Relaxed structures: Mo3La on amorphous HfO2

The learned potential PET-MAD made the oxide and the electrode by melting and quenching. DFT then relaxed the atoms toward forces of 0.1 eV/Å.

A periodic stack of oxide and electrode (Hf42La15Mo43O84), relaxed in r2SCAN:
184
Lattice="10.5 0 0 0 10.5 0 0 0 26.2127" pbc="T T T"
O 8.758 3.047 0.139
Hf 3.895 5.787 0.058
Hf 5.332 0.145 0.339
O 1.118 2.22 0.796
O 6.861 9.205 0.868
Hf 6.863 7.067 0.991
O 0.086 7.747 1.043
O 0.372 4.668 1.402
O 8.929 0.753 1.484
O 3.335 4.289 1.454
O 5.394 5.81 1.527
O 2.996 6.967 1.568
O 1.74 10.043 1.625
O 4.511 9.517 1.835
Hf 10.24 9.624 1.897
O 5.841 1.207 2.088
O 8.527 6.518 2.224
Hf 1.8 3.399 2.343
Hf 0.088 6.292 2.53
Hf 2.926 8.759 2.72
O 6.413 7.67 2.919
Hf 3.954 5.558 3.03
Hf 6.543 9.684 2.975
Hf 8.887 1.953 3.173
O 8.687 8.989 3.153
O 0.951 7.972 3.429
O 2.808 1.975 3.49
O 1.972 5.138 3.472
O 10.273 0.363 3.618
Hf 4.814 1.863 3.68
O 0.225 2.936 3.651
O 5.042 3.935 3.762
O 7.609 0.744 4.022
O 7.905 3.526 4.048
O 3.937 7.318 4.074
Hf 7.987 7.203 4.19
O 9.665 5.804 4.319
O 5.005 10.409 4.291
O 2.29 9.854 4.484
Hf 1.282 1.188 4.833
O 7.081 8.988 5.003
Hf 8.914 10.104 5.221
Hf 9.729 4.017 5.265
O 6.467 6.161 5.264
Hf 6.361 4.079 5.436
O 9.56 1.896 5.536
O 9.518 8.133 5.538
Hf 1.082 8.475 5.452
O 5.595 2.081 5.6
Hf 4.505 6.984 6.014
O 4.338 4.893 6.235
O 2.497 7.341 6.243
O 0.404 10.277 6.16
Hf 5.817 10.367 6.175
O 2.047 2.196 6.333
O 0.688 4.507 6.545
O 8.23 4.317 6.595
O 5.151 8.643 6.837
O 7.774 0.07 6.867
Hf 2.639 4.035 7.104
La 8.37 2.172 7.868
Mo 4.988 2.152 8.057
La 10.164 5.979 8.14
Mo 2.463 7.866 8.31
La 1.536 0.473 8.389
La 6.052 4.909 8.744
La 7.807 9.368 9.109
Mo 4.489 0.096 9.309
Mo 2.822 5.873 9.57
Mo 3.078 2.91 9.833
Mo 0.532 7.846 10.157
Mo 6.1 2.197 10.344
Mo 3.328 8.635 10.549
Mo 9.62 0.301 10.561
Mo 9.284 3.415 10.64
Mo 8.747 6.221 10.937
La 5.788 7.306 11.011
Mo 0.947 5.061 11.16
Mo 4.171 4.464 11.313
Mo 3.464 0.886 11.513
Mo 0.689 1.795 11.614
Mo 7.108 4.303 11.77
Mo 1.339 9.514 11.883
Mo 6.034 10.451 11.992
Mo 8.18 8.954 12.232
Mo 2.608 6.702 12.312
Mo 8.263 1.738 12.411
Mo 9.764 4.26 12.948
Mo 10.232 7.324 12.868
Mo 5.637 2.407 12.984
Mo 3.676 9.13 13.127
Mo 9.889 10.297 13.338
La 2.592 3.301 13.364
Mo 7.733 6.316 13.497
Mo 5.417 5.17 13.701
Mo 6.026 8.436 14.062
Mo 1.861 0.568 14.23
Mo 1.23 5.788 14.245
Mo 7.402 0.589 14.542
Mo 4.494 0.512 14.558
Mo 7.916 3.572 14.564
Mo 10.192 2.027 14.697
Mo 3.954 6.828 14.788
Mo 0.979 8.678 14.877
Mo 8.567 8.459 15.042
Mo 9.417 6.122 15.435
Mo 5.859 2.519 15.497
Mo 3.407 9.007 15.828
Mo 9.857 0.004 16.148
La 3.377 3.842 16.251
Mo 1.832 6.824 16.484
La 6.628 5.759 16.707
La 0.09 4.249 16.993
La 6.093 9.586 17.061
La 2.142 0.663 17.633
La 8.162 2.045 17.634
La 9.812 8.01 18.122
La 3.329 6.678 18.502
O 5.833 1.559 19.031
O 8.339 0.214 19.423
Hf 4.506 3.015 19.402
O 0.105 4.823 19.544
O 6.086 8.978 19.563
O 8.006 6.733 19.758
Hf 1.44 3.426 20.116
O 3.13 4.599 20.122
O 5.105 6.568 20.082
Hf 10.133 0.14 20.285
O 3.013 1.907 20.292
Hf 6.54 0.243 20.352
O 10.464 2.082 20.647
O 1.649 10.044 20.637
Hf 9.409 5.799 20.828
O 5.568 4.015 20.898
O 9.921 8.621 20.942
Hf 6.578 7.613 20.973
O 8.746 4.035 21.548
Hf 4.236 5.572 21.624
Hf 1.394 8.186 21.64
O 7.369 1.553 21.684
O 5.014 0.463 21.801
Hf 3.061 0.482 21.878
O 2.475 6.476 21.962
O 7.151 9.429 22.018
Hf 6.932 3.414 22.177
O 1.186 3.586 22.201
O 9.799 0.368 22.339
O 0.049 6.266 22.426
O 8.124 6.983 22.388
O 3.114 9.045 22.476
O 5.178 7.166 22.626
Hf 9.959 2.436 22.684
Hf 9.032 8.962 22.95
O 3.602 4.386 23.129
Hf 1.574 5.209 23.441
O 0.592 8.707 23.379
Hf 6.546 0.608 23.47
O 2.643 1.316 23.648
O 5.58 2.489 23.57
O 7.121 4.757 23.645
O 8.122 2.317 23.864
O 9.948 4.159 23.951
Hf 8.832 5.968 24.108
Hf 4.135 8.209 24.118
O 8.141 10.195 24.315
Hf 3.789 2.882 24.51
O 5.221 9.907 24.539
O 0.131 1.772 24.701
O 2.723 6.725 24.717
O 9.165 7.844 24.696
O 2.127 3.968 25.11
O 0.332 5.954 25.122
Hf 7.013 3.639 25.324
Hf 0.742 7.971 25.334
O 2.476 9.24 25.278
O 5.041 4.097 25.624
O 5.2 7.239 25.622
Hf 1.773 0.597 25.75
Hf 8.881 1.024 25.66
O 6.719 1.407 25.682
Hf 0.168 3.727 25.848
O 7.759 5.588 25.874
O 10.423 10.019 25.99
O 3.698 1.353 26.052

A periodic stack of oxide and electrode (Hf42La15Mo43O84), relaxed in r2SCAN:
184
Lattice="10.5 0 0 0 10.5 0 0 0 25.9883" pbc="T T T"
Hf 7.562 0.055 0.219
Hf 5.265 3.062 0.217
O 9.541 7.521 0.311
O 4.398 1.221 0.629
O 7.073 1.964 0.741
O 1.02 5.632 0.841
Hf 2.296 7.425 0.922
O 3.694 8.949 0.984
O 9.294 10.055 1.307
O 3.625 3.382 1.514
O 6.951 6.654 1.537
Hf 5.353 8.027 1.516
O 4.004 6.454 1.608
O 2.196 0.431 1.832
O 6.512 9.702 1.764
Hf 0.258 1.068 1.923
O 9.503 2.89 1.965
O 5.97 3.962 2.023
O 1.19 8.385 2.225
Hf 9.736 8.141 2.261
Hf 0.293 4.535 2.432
Hf 3.559 1.624 2.637
Hf 7.596 2.734 2.618
O 9.303 5.979 2.622
Hf 4.071 4.836 2.777
O 1.351 2.681 2.862
O 2.113 5.433 3.198
Hf 7.391 6.14 3.48
O 5.663 7.861 3.573
O 8.178 8.189 3.613
O 10.488 0.083 3.711
O 5.124 0.84 3.692
O 7.889 1.109 3.724
Hf 6.645 9.875 3.906
O 3.7 3.304 4.143
O 7.684 4.151 4.061
O 0.103 7.753 4.268
O 2.549 0.855 4.38
O 0.181 4.454 4.484
O 5.119 5.55 4.471
Hf 1.454 9.515 4.757
Hf 1.677 2.942 4.917
O 2.741 7.741 4.887
Hf 1.29 6.205 4.998
Hf 9.293 0.777 5.484
O 7.86 6.288 5.473
Hf 4.651 7.513 5.482
O 5.335 9.47 5.456
O 7.919 9.703 5.57
Hf 9.056 7.914 5.718
Hf 4.095 0.586 5.822
O 0.502 1.819 5.965
Hf 4.293 4.294 6.008
O 2.183 4.669 6.049
O 10.474 9.542 6.089
Hf 7.786 4.21 6.228
O 8.368 2.354 6.308
O 3.413 2.445 6.495
O 2.574 9.933 6.494
O 0.144 6.785 6.571
O 6.005 3.891 6.927
O 4.206 6.112 6.851
La 6.607 9.686 7.88
La 1.716 1.569 8.225
La 0.476 5.036 8.21
La 0.703 8.867 8.449
Mo 3.901 9.739 8.415
La 8.691 1.586 8.886
La 4.905 2.155 8.93
La 4.319 6.809 9.129
La 8.167 7.169 9.975
Mo 1.257 6.515 10.294
Mo 3.1 10.402 10.627
Mo 1.179 3.725 10.674
Mo 0.286 1.112 10.964
Mo 5.49 9.227 11.031
La 8.071 3.659 11.251
Mo 8.253 9.947 11.335
Mo 2.674 8.101 11.641
Mo 6.03 0.992 11.728
Mo 3.126 2.166 11.66
Mo 0.122 9.117 11.665
La 3.79 4.938 12.487
La 0.053 6.218 12.756
Mo 8.93 1.263 12.971
Mo 0.712 3.215 12.983
Mo 7.642 7.939 13.032
Mo 1.496 0.497 13.08
Mo 7.046 5.327 13.087
Mo 5.131 7.747 13.064
Mo 4.171 10.482 13.403
Mo 5.972 2.611 13.74
Mo 2.186 8.359 14.026
Mo 6.779 10.218 13.951
Mo 9.764 9.547 14.222
Mo 8.904 3.576 14.298
Mo 2.938 2.34 14.486
Mo 6.024 6.225 15.073
Mo 0.178 1.692 15.202
Mo 1.407 4.528 15.237
Mo 8.648 6.223 15.254
Mo 3.279 6.487 15.44
Mo 4.701 8.938 15.528
Mo 2.17 10.4 15.649
Mo 7.824 1.268 15.827
Mo 6.739 3.833 15.782
Mo 0.423 7.569 15.763
Mo 4.959 1.304 15.858
Mo 4.117 4.061 15.857
Mo 7.796 8.547 15.86
Mo 10.05 10.375 16.884
Mo 2.085 2.09 17.045
Mo 2.351 8.284 17.114
La 9.546 3.513 17.341
Mo 6.721 10.065 17.373
Mo 4.022 10.468 17.787
La 5.679 6.86 17.974
La 2.1 5.252 18.333
La 9.408 7.579 18.43
Mo 1.408 10.262 18.459
Hf 4.634 2.89 18.61
O 2.605 3.009 19.246
O 4.63 0.966 19.48
O 4.646 4.842 19.531
O 7.277 10.029 19.463
O 9.523 2.754 19.723
O 6.59 2.982 19.66
O 10.375 5.301 19.875
O 7.683 6.515 19.919
Hf 7.958 1.404 20.007
Hf 1.019 2.214 20.157
O 4.994 7.78 20.159
Hf 5.5 9.816 20.288
Hf 8.364 4.588 20.366
O 1.23 0.277 20.5
O 2.452 6.014 20.614
O 9.758 7.821 20.847
Hf 4.365 6.121 21.055
O 6.391 1.027 21.493
Hf 0.672 6.287 21.528
O 9.052 0.567 21.615
Hf 0.048 9.558 21.586
O 7.963 3.007 21.734
Hf 5.65 3.098 21.658
O 6.572 5.03 21.69
O 3.824 2.397 21.829
Hf 7.914 7.349 21.836
O 1.648 8.178 21.816
O 6.443 8.839 22.057
O 1.021 2.438 22.239
O 9.086 5.522 22.15
O 4.288 4.732 22.635
O 1.508 5.085 22.949
O 4.269 7.312 22.996
O 8.999 8.699 22.993
Hf 7.718 1.237 23.143
Hf 2.722 3.262 23.221
Hf 7.82 4.356 23.497
O 0.749 10.072 23.457
O 6.326 2.808 23.601
O 7.071 6.689 23.624
Hf 2.407 8.174 23.663
O 0.428 7.236 23.849
O 8.978 2.716 23.942
Hf 5.769 8.794 23.941
Hf 0.294 1.688 24.114
O 2.557 1.531 24.301
O 3.851 9.532 24.265
O 6.419 0.198 24.427
Hf 4.631 5.736 24.399
O 9.02 0.371 24.654
Hf 9.929 8.934 24.736
O 0.949 3.466 24.813
Hf 0.6 5.395 24.83
O 9.055 5.259 24.938
O 3.91 3.928 24.96
O 2.757 6.534 24.998
O 6.39 4.824 25.237
O 7.601 8.675 25.294
O 5.48 7.387 25.492
O 1.553 8.843 25.525
Hf 7.674 6.63 25.643
Hf 2.787 0.18 25.769
O 0.727 0.924 25.963

A periodic stack of oxide and electrode (Hf42La15Mo43O84), relaxed in r2SCAN:
184
Lattice="10.5 0 0 0 10.5 0 0 0 26.1565" pbc="T T T"
O 0.996 0.547 0.196
O 6.397 0.947 0.16
Hf 2.565 9.844 0.258
Hf 1.146 4.004 0.396
Hf 5.976 9.48 0.611
O 7.028 7.775 0.974
O 8.2 2.361 1.191
O 7.09 5.141 1.193
O 3.946 0.351 1.266
O 1.669 5.867 1.291
O 9.525 6.054 1.297
Hf 9.965 0.908 1.44
O 4.972 2.769 1.42
O 4.197 6.166 1.624
O 10.363 3.232 1.661
O 2.217 8.519 1.759
O 2.556 3.629 1.9
O 10.022 9.254 1.958
Hf 6.502 1.578 2.174
Hf 0.387 7.398 2.178
Hf 8.577 4.181 2.286
O 5.07 8.631 2.322
O 7.283 10.218 2.255
O 1.501 1.021 2.547
Hf 6.023 6.708 2.485
Hf 3.397 1.909 2.606
Hf 2.966 5.242 3.163
Hf 3.42 8.42 3.393
O 9.518 0.851 3.458
O 5.06 1.123 3.584
O 7.466 2.766 3.551
Hf 8.675 9.316 3.634
O 6.963 5.222 3.663
O 1.86 7.013 3.674
O 9.749 7.472 3.849
O 7.279 7.766 3.809
O 9.553 4.823 3.912
O 4.304 3.914 4.089
O 4.484 6.771 4.133
Hf 1.044 0.69 4.434
O 1.73 4.473 4.647
O 2.89 9.923 4.566
O 2.792 1.876 4.674
Hf 8.319 6.299 4.82
O 0.185 9.477 4.915
Hf 8.383 1.724 5.163
O 7.869 10.315 5.19
O 10.489 2.178 5.335
Hf 6.143 4.066 5.27
Hf 4.512 0.703 5.493
Hf 10.44 4.164 5.738
O 6.271 2.006 5.805
O 8.252 3.861 5.835
Hf 0.829 7.828 5.883
Hf 3.041 3.529 5.978
O 6.623 6.058 6.044
O 5.135 9.32 5.961
O 10.079 6.183 6.153
Hf 4.85 7.332 6.286
O 2.777 7.292 6.36
O 4.494 4.804 6.508
O 3.854 1.927 6.991
O 1.524 4.085 7.205
La 7.132 9.861 7.495
Mo 7.98 3.078 7.816
Mo 5.996 5.372 8.069
Mo 9.328 0.961 8.409
La 9.068 6.625 8.426
Mo 0.092 9.182 8.467
La 2.68 6.211 8.557
La 0.236 3.381 9.2
La 4.734 2.246 9.42
Mo 5.85 7.406 9.4
Mo 3.449 9.357 9.65
Mo 7.428 4.476 9.784
Mo 1.026 0.543 10.226
Mo 8.701 9.174 10.366
Mo 8.043 1.057 10.497
Mo 1.187 8.306 10.466
Mo 5.952 9.634 10.681
Mo 5.219 5.46 11.019
Mo 3.817 7.735 11.411
La 1.887 5.027 11.689
Mo 6.893 3.298 11.932
Mo 2.186 2.023 11.988
Mo 3.198 10.329 12.023
La 9.369 6.429 12.155
Mo 6.457 7.427 12.208
Mo 0.172 10.001 12.292
Mo 6.093 1.016 12.498
Mo 4.449 3.367 12.694
Mo 8.023 9.656 12.898
La 9.559 2.531 13.068
Mo 1.843 8.033 13.156
Mo 5.181 9.145 13.645
Mo 6.559 5.327 13.663
Mo 3.863 6.155 13.723
Mo 1.379 0.549 14.356
Mo 4.342 1.309 14.372
Mo 2.137 3.369 14.481
Mo 6.715 2.911 14.622
Mo 0.667 5.533 14.838
Mo 7.817 7.78 14.753
Mo 10.388 8.086 14.812
Mo 7.004 0.457 15.047
Mo 8.737 5.393 15.072
Mo 3.084 9.165 15.101
Mo 9.537 10.375 15.093
Mo 4.42 4.151 15.238
Mo 5.375 7.293 15.485
Mo 2.543 6.748 15.907
Mo 2.861 1.586 16.283
La 9.87 2.705 16.443
Mo 4.705 10.155 16.845
La 6.507 5.554 17.328
La 1.319 9.669 17.445
La 6.157 2.298 17.613
Mo 4.021 7.794 17.664
La 7.449 9.197 17.701
La 2.775 3.985 17.893
La 10.004 6.488 17.906
O 4.715 4.188 19.395
O 0.61 10.211 19.549
O 8.971 8.143 19.591
Hf 4.62 9.975 19.741
O 6.885 6.251 19.82
O 4.162 8.016 19.799
O 9.758 4.892 19.919
O 0.914 7.109 19.942
O 1.59 3.191 20.01
O 6.98 2.671 20.128
O 6.556 9.528 20.161
Hf 4.774 6.167 20.367
Hf 7.907 4.555 20.476
Hf 1.189 5.145 20.525
O 3.606 1.146 20.683
Hf 1.238 1.291 20.748
Hf 0.114 8.681 20.84
Hf 4.966 2.934 21
Hf 7.497 7.939 20.999
O 9.774 1.354 21.154
O 3.103 5.601 21.433
Hf 7.881 1.538 21.698
O 5.933 4.666 21.709
O 1.688 9.764 21.71
O 5.763 1.345 22.024
O 5.791 7.347 22.001
O 8.41 6.026 22.196
O 8.771 8.977 22.156
O 8.154 3.381 22.327
O 0.847 4.735 22.491
O 0.599 7.515 22.627
O 1.796 1.723 22.674
O 3.87 3.293 22.723
Hf 3.803 0.887 22.909
O 4.108 9.35 22.868
Hf 2.754 4.883 23.342
Hf 7.049 4.823 23.447
Hf 2.038 8.732 23.431
O 8.05 0.856 23.597
Hf 10.106 6.023 23.596
O 3.354 6.924 23.822
Hf 5.258 7.972 23.844
O 0.179 10.023 23.895
Hf 8.802 9.48 24.239
Hf 0.9 1.355 24.446
O 2.582 10.486 24.446
O 4.615 1.417 24.565
O 6.381 6.338 24.596
O 8.714 4.975 24.691
O 6.702 9.086 24.741
O 6.47 3.381 24.799
O 9.247 7.55 24.802
O 1.219 5.412 24.896
O 9.965 2.547 25.194
O 3.811 4.881 25.229
Hf 7.942 1.942 25.308
O 2.288 2.764 25.398
O 1.739 8.155 25.441
Hf 4.569 2.996 25.618
O 4.34 8.435 25.828
O 8.888 0.143 25.961
Hf 3.048 6.656 26.048
Hf 8.015 6.401 26.06

A periodic stack of oxide and electrode (Hf42La15Mo43O84), relaxed in r2SCAN:
184
Lattice="10.5 0 0 0 10.5 0 0 0 26.0897" pbc="T T T"
O 9.595 0.709 0.117
O 8.936 8.88 0.071
Hf 5.725 4.754 0.223
O 4.712 0.453 0.303
Hf 3.234 1.972 0.47
Hf 3.407 7.399 0.453
Hf 7.42 7.556 0.575
O 1.299 1.457 0.752
O 9.29 6.524 0.982
O 7.164 0.447 1.099
O 5.391 7.991 1.051
O 9.184 3.318 1.221
O 1.69 6.508 1.378
O 4.2 5.745 1.502
O 3.248 8.992 1.739
O 0.653 9.653 1.697
O 6.96 5.768 1.775
Hf 7.442 2.321 1.949
Hf 5.299 9.813 1.871
Hf 9.117 9.96 1.92
O 2.857 3.288 1.995
O 5.641 3.476 2.038
Hf 9.041 5.111 2.367
O 7.432 8.741 2.383
O 3.619 0.947 2.52
Hf 2.513 5.109 2.668
O 8.862 1.135 2.962
Hf 2.105 10.162 3.049
O 0.391 4.457 3.068
Hf 5.435 5.448 3.301
O 7.922 3.797 3.418
Hf 4.274 2.745 3.583
O 6.304 1.666 3.768
O 9.589 9.167 3.786
O 8.829 6.382 3.941
O 5.073 9.583 3.897
O 0.933 1.071 4.084
O 3.546 6.306 4.166
O 6.003 7.144 4.445
Hf 7.799 8.13 4.379
Hf 0.605 3.043 4.469
O 2.586 3.758 4.574
O 2.433 9.102 4.721
O 5.555 4.074 4.788
Hf 9.508 0.337 4.954
O 0.85 6.815 5.03
Hf 4.256 8.1 5.159
O 9.332 2.331 5.33
Hf 7.377 3.198 5.281
O 7.637 10.015 5.34
Hf 5.707 0.431 5.381
O 4.089 1.588 5.352
Hf 2.317 5.527 5.742
Hf 9.609 5.999 5.837
O 0.531 4.346 6.012
O 8.384 7.545 6.24
O 8.153 4.643 6.362
Hf 1.11 8.381 6.436
O 5.11 9.333 6.546
O 10.477 10.047 6.461
O 6.594 1.88 6.649
O 2.985 7.423 6.701
La 4.109 2.887 7.404
O 0.269 6.641 7.412
La 7.282 8.801 8.047
Mo 3.658 6.015 8.314
La 7.136 5.192 8.571
La 0.845 4.408 8.655
Mo 0.102 9.849 8.815
La 3.465 9.217 8.991
La 7.389 1.867 9.093
Mo 10.427 7.546 9.254
Mo 4.157 4.079 9.808
Mo 5.319 6.897 10.192
Mo 2.303 6.379 10.441
La 1.227 1.291 10.609
Mo 8.4 7.36 10.852
Mo 8.989 9.802 10.885
Mo 6.43 9.552 11.033
Mo 9.981 5.314 11.139
Mo 6.81 4.856 11.331
Mo 0.815 8.491 11.53
La 4.711 1.99 11.921
Mo 3.551 8.033 11.902
Mo 1.619 3.925 11.961
Mo 4.075 5.259 12.075
La 8.652 2.565 12.541
Mo 6.328 7.251 12.536
Mo 1.371 6.023 13.22
Mo 9.4 7.881 13.325
Mo 5.171 9.65 13.348
Mo 2.459 10.146 13.297
Mo 8.899 5.49 13.372
Mo 7.642 10.077 13.463
Mo 10.248 10.334 13.453
Mo 1.413 1.894 13.794
Mo 6.089 4.831 13.791
Mo 3.435 3.908 14.327
Mo 3.971 6.952 14.26
Mo 1.453 8.261 14.599
Mo 0.437 4 14.813
Mo 6.064 2.268 14.865
Mo 6.778 7.603 15.035
Mo 3.85 1.361 15.089
Mo 7.922 4.711 15.623
Mo 4.197 9.293 15.616
Mo 10.427 6.498 15.687
Mo 9.022 9.144 15.758
Mo 6.409 10.423 15.926
Mo 1.358 0.077 16.007
Mo 2.414 5.212 16.022
La 8.966 1.619 16.139
Mo 5.17 5.982 16.117
Mo 1.878 2.626 16.56
Mo 8.309 6.736 16.927
Mo 0.268 8.727 17.349
La 2.689 7.595 17.735
La 3.993 1.076 18.121
La 5.992 4.263 18.12
La 9.919 4.256 18.247
La 6.358 8.244 18.442
O 9.167 1.816 18.636
Hf 0.239 0.711 19.251
O 0.276 9.213 19.389
O 5.611 2.286 19.789
O 7.851 3.858 19.891
O 4.033 8.157 19.926
Hf 7.598 1.813 19.951
O 1.876 5.997 19.983
O 5.896 5.892 20.162
Hf 0.113 7.358 20.174
O 6.284 9.914 20.407
Hf 3.954 6.192 20.55
O 8.565 7.75 20.525
O 3.445 0.782 20.567
O 3.583 4.148 20.55
O 8.856 0.278 20.706
Hf 7.785 5.71 20.924
Hf 1.533 4.135 20.989
O 9.954 5.503 21.035
Hf 4.38 9.635 21.238
O 0.805 0.859 21.283
Hf 4.49 2.534 21.455
O 1.05 7.927 21.747
Hf 7.62 9.106 21.714
O 7.606 2.036 22.004
O 0.015 3.216 22.285
Hf 9.599 1.306 22.421
O 7.073 7.142 22.379
O 2.642 2.834 22.462
O 3.966 6.779 22.457
O 1.706 5.267 22.738
O 2.891 9.379 22.681
Hf 2.204 0.806 22.756
O 4.391 0.926 22.796
O 8.026 4.669 22.819
O 5.675 9.153 22.782
O 5.26 3.602 22.954
Hf 10.002 5.012 23.146
O 8.597 10.036 23.227
Hf 2.076 7.48 23.342
Hf 7.044 2.997 23.761
O 0.49 0.621 23.898
O 10.479 6.892 23.874
Hf 5.698 7.228 23.873
Hf 3.143 4.318 24.144
O 8.96 2.204 24.286
O 6.43 1.074 24.384
Hf 4.788 10.266 24.446
O 4.702 5.626 24.733
O 4.053 8.263 24.766
O 2.788 0.476 24.886
O 2.319 6.035 25.043
O 6.603 8.928 25.094
Hf 7.967 10.499 25.099
O 1.845 3.176 25.173
O 10.218 4.681 25.175
O 6.941 6.265 25.247
O 1.505 8.355 25.363
O 4.31 3.354 25.601
Hf 10.364 2.695 25.778
O 7.028 3.371 25.796
Hf 0.385 6.56 25.82
Hf 0.958 10.264 25.754

A periodic stack of oxide and electrode (Hf42La15Mo43O84), relaxed in r2SCAN:
184
Lattice="10.5 0 0 0 10.5 0 0 0 26.4206" pbc="T T T"
Hf 9.705 3.803 0.049
Hf 6.18 4.131 0.017
O 1.161 3.066 0.159
O 8.071 5.287 0.227
Hf 0.044 8.735 0.511
Hf 7.743 1.122 0.596
Hf 1.914 1.454 1.093
O 8.909 9.944 1.243
O 6.211 2.497 1.261
O 6.201 10.381 1.281
O 7.163 7.535 1.365
O 1.056 10.258 1.45
O 9.229 2.216 1.451
O 2.227 5.302 1.651
O 1.467 7.89 1.744
O 3.848 9.313 1.664
O 6.011 5.061 1.822
O 9.61 7.325 1.899
O 9.985 4.712 1.96
Hf 8.03 5.749 2.259
O 1.109 2.394 2.669
Hf 0.799 6.216 2.66
Hf 8.189 8.756 2.668
O 3.214 0.92 2.775
Hf 2.253 9.306 3.038
Hf 5.77 3.451 3.145
Hf 5.144 10.419 3.075
O 7.863 3.971 3.236
Hf 9.754 2.926 3.436
O 5.969 1.555 3.841
O 6.692 9.385 3.845
O 7.484 6.89 3.924
O 3.884 3.423 3.957
O 3.914 9.136 4.249
O 9.146 1.201 4.332
Hf 2.338 2.084 4.319
O 9.913 5.826 4.262
O 1.718 7.471 4.298
O 9.385 8.805 4.397
O 1.39 0.099 4.54
O 0.788 3.254 4.927
O 6.039 4.565 4.908
Hf 7.887 5.258 5.309
O 8.828 3.473 5.372
Hf 0.07 7.258 5.625
Hf 7.309 8.438 5.566
Hf 10.214 0.001 5.715
Hf 3.714 7.562 5.684
Hf 7.834 1.758 6.018
O 3.656 5.615 6.034
O 3.308 2.049 6.076
Hf 4.505 3.728 6.083
O 8.548 7.017 6.326
O 5.586 7.887 6.315
O 7.907 10.191 6.307
O 6.133 2.565 6.652
Hf 10.389 3.756 6.782
O 0.068 8.862 6.846
O 0.537 5.815 6.914
O 2.722 7.94 7.26
O 4.068 3.75 8.121
La 2.421 1.933 8.202
Mo 9.643 1.822 8.385
La 2.558 5.644 8.377
La 9.157 6.323 8.658
La 6.64 3.451 8.802
La 8.278 10.297 8.93
La 1.422 9.049 8.989
La 5.911 7.429 9.444
Mo 0.042 3.74 9.996
La 3.317 3.486 11.122
Mo 8.454 2.876 11.167
La 4.374 10.106 11.233
Mo 6.152 4.935 11.334
La 0.543 0.945 11.439
Mo 8.633 5.488 11.371
Mo 0.761 5.863 11.404
Mo 9.303 8.358 11.44
Mo 3.746 6.688 11.572
Mo 7.531 0.122 11.86
Mo 1.527 8.1 12.304
Mo 6.039 2.556 12.522
Mo 6.711 7.27 12.558
Mo 0.084 3.977 13.12
Mo 8.408 1.681 13.502
Mo 2.641 5.485 13.54
Mo 9.415 7.041 13.475
Mo 7.833 4.58 13.643
Mo 5.164 5.049 13.735
Mo 4.484 7.834 13.692
Mo 10.084 9.75 13.699
Mo 4.86 0.242 13.79
Mo 3.18 2.595 13.772
Mo 2.299 10.089 13.824
Mo 7.399 9.296 13.896
Mo 0.5 1.799 14.607
Mo 1.399 7.501 14.74
Mo 6.002 2.396 15.034
Mo 1.37 4.367 15.442
Mo 6.967 7.024 15.395
Mo 8.857 3.259 15.58
Mo 9.647 5.653 15.592
Mo 3.122 1.359 15.923
Mo 9.315 8.316 15.906
Mo 8.562 0.527 15.952
Mo 3.823 3.727 16.044
Mo 3.597 9.024 16.028
Mo 5.976 10.037 16
Mo 4.424 6.245 16.105
Mo 0.909 10.064 16.116
Mo 6.605 4.649 16.432
La 1.572 7.097 17.646
Mo 5.125 7.876 17.83
La 0.418 2.547 17.897
Mo 9.625 9.854 17.949
La 6.012 1.887 18.012
Mo 7.192 9.172 17.99
La 8.521 6.331 18.367
Hf 2.546 10.252 18.379
O 6.856 4.252 18.613
O 1.506 1.169 19.47
La 4.487 5.034 19.47
O 0.417 6.434 19.667
O 9.595 3.932 19.864
O 1.952 8.675 20.008
O 4.536 2.662 20.135
O 4.935 7.521 20.14
O 6.823 9.914 20.104
O 3.864 0.192 20.21
O 9.904 9.921 20.2
O 7.227 1.969 20.335
Hf 7.724 3.903 20.416
Hf 0.765 4.759 20.664
O 8.717 7.288 20.719
Hf 2.654 1.96 20.82
Hf 0.064 8.153 20.767
O 2.727 5.375 21.012
Hf 6.882 7.982 20.989
Hf 3.707 8.786 20.975
Hf 8.479 0.399 21.108
O 6.641 5.547 21.078
Hf 5.463 1.096 21.224
O 1.467 3.185 21.997
O 5.212 9.712 22.224
O 8.037 9.296 22.314
O 1.905 0.437 22.451
O 7.865 3.784 22.483
O 9.56 1.408 22.556
O 4.18 1.98 22.571
O 6.956 1.087 22.657
O 0.662 5.603 22.724
O 3.098 7.988 22.72
O 0.314 8.311 22.796
Hf 2.585 4.883 22.962
O 4.546 5.393 22.982
O 6.167 7.448 22.967
Hf 6.594 5.289 23.135
Hf 0.825 1.866 23.565
Hf 6.675 9.803 23.728
Hf 1.787 9.348 23.849
Hf 8.091 2.312 23.895
O 8.3 6.116 24.058
Hf 10.246 6.752 24.199
Hf 4.417 7.249 24.172
O 2.452 3.242 24.295
O 6.07 3.383 24.305
O 9.934 2.99 24.538
Hf 4.323 2.312 24.575
O 2.845 6.025 24.741
O 5.359 0.59 24.761
O 1.058 0.415 24.963
O 3.457 8.905 25.043
O 7.936 0.488 25.057
O 5.823 5.932 25.215
O 0.987 8.096 25.279
O 5.981 8.58 25.321
O 9.075 8.093 25.512
O 0.322 5.409 25.666
Hf 7.395 7.135 25.846
O 7.878 2.935 25.879
O 4.178 3.809 26.174
Hf 2.322 4.707 26.225
O 3.514 1.173 26.285
Hf 4.603 9.938 26.336
